Relaxed surfaces of Ba2Sr2ZrW3O6N6 (Amm2)

Miller indices refer to the conventional cell with roughly a = 15.9 Å, b = 5.8 Å, c = 5.9 Å. A slab's termination, or an adsorbate's site, needn't be the most stable one. Unless it was free, the lattice is the bulk crystal's, which may come from another functional.

A (100) slab (2 Ba, 6 N, 6 O, 2 Sr, 3 W and 1 Zr atoms), relaxed in r2SCAN+rVV10 with the first 10 atoms held:
20
Lattice="4.1548 0 0 -0.066 4.1542 0 0 0 29.5474" pbc="T T F"
W 4.041 0.112 11.987
N 0.064 1.916 12.002
N 2.174 4.06 12.002
Sr 1.997 2.124 13.914
O 0.147 3.944 13.907
W 4.044 0.109 15.822
N 0.067 1.911 15.822
N 2.18 4.057 15.822
Sr 1.997 2.124 17.731
O 0.147 3.944 17.738
O 0.037 2.005 7.939
O 2.084 4.085 7.939
Zr -0.006 4.095 7.992
Ba 2.069 2.053 9.919
O 0.05 4.04 10.004
W 4.051 0.102 19.691
N 0.067 1.919 19.651
N 2.171 4.057 19.651
Ba 2.016 2.105 21.526
O 0.093 3.998 21.593

A (100) slab (4 Ba, 12 N, 12 O, 4 Sr, 6 W and 2 Zr atoms), relaxed in r2SCAN+rVV10:
40
Lattice="4.1548 0 0 0.132 8.3085 0 0 0 31.6447" pbc="T T F"
O 2.086 3.657 7.785
Zr 4.17 4.156 7.999
O 4.188 5.975 8.086
Ba 2.144 6.493 9.881
O 4.121 3.801 9.95
O 4.029 0.053 10.121
Ba 2.11 2.01 10.113
N 4.145 6.084 11.837
N 1.979 4.085 11.908
W 0.107 0.148 12.009
W 0.174 4.297 11.955
N 2.054 8.243 12.08
N 4.089 1.957 12.15
Sr 2.128 2.184 13.919
O 4.013 4.161 13.875
Sr 2.213 6.29 13.913
O 4.109 7.937 13.938
N 4.087 1.929 15.667
W 0.11 0.136 15.8
N 1.979 4.083 15.801
W 0.176 4.29 15.845
N 2.045 8.237 15.844
N 4.153 6.083 15.978
Sr 2.147 2.135 17.732
O 4.043 3.783 17.706
Sr 2.194 6.338 17.725
O 3.947 0.006 17.77
N 4.155 6.111 19.494
N 1.988 4.089 19.565
W 0.173 4.302 19.635
W 0.108 0.143 19.69
N 2.045 8.239 19.737
N 4.079 1.93 19.808
O 4.095 4.207 21.524
Ba 2.176 6.164 21.532
O 4.187 7.955 21.695
Ba 2.078 2.339 21.763
Zr 4.104 0.002 23.646
O 4.122 1.821 23.558
O 2.152 7.811 23.859

A (100) slab (4 Ba, 12 N, 12 O, 4 Sr, 6 W and 2 Zr atoms), relaxed in r2SCAN+rVV10 with the first 22 atoms held:
40
Lattice="4.1548 0 0 -0.066 4.1542 0 0 0 45.3922" pbc="T T F"
Sr 1.997 2.124 13.914
O 0.147 3.944 13.907
W 4.044 0.109 15.822
N 0.067 1.911 15.822
N 2.18 4.057 15.822
Sr 1.997 2.124 17.731
O 0.147 3.944 17.738
N 0.064 1.916 19.643
N 2.174 4.06 19.643
W 4.041 0.112 19.658
Ba 2.057 2.065 21.647
O 0.053 4.037 21.625
O 0.033 2.008 23.745
Zr -0.01 4.099 23.745
O 2.081 4.089 23.745
Ba 2.057 2.065 25.842
O 0.053 4.037 25.864
W 4.041 0.112 27.832
N 0.064 1.916 27.847
N 2.174 4.06 27.847
Sr 1.997 2.124 29.759
O 0.147 3.944 29.751
O 0.036 2.005 7.949
O 2.084 4.086 7.949
Zr -0.005 4.094 8.001
Ba 2.07 2.052 9.924
O 0.051 4.039 10.012
W 4.039 0.114 11.998
N 0.066 1.913 12.003
N 2.177 4.058 12.003
W 4.045 0.108 31.671
N 0.066 1.911 31.666
N 2.179 4.058 31.666
Sr 1.995 2.125 33.544
O 0.146 3.945 33.584
W 4.048 0.105 35.535
N 0.062 1.922 35.492
N 2.168 4.061 35.492
Ba 2.014 2.107 37.365
O 0.089 4.002 37.436
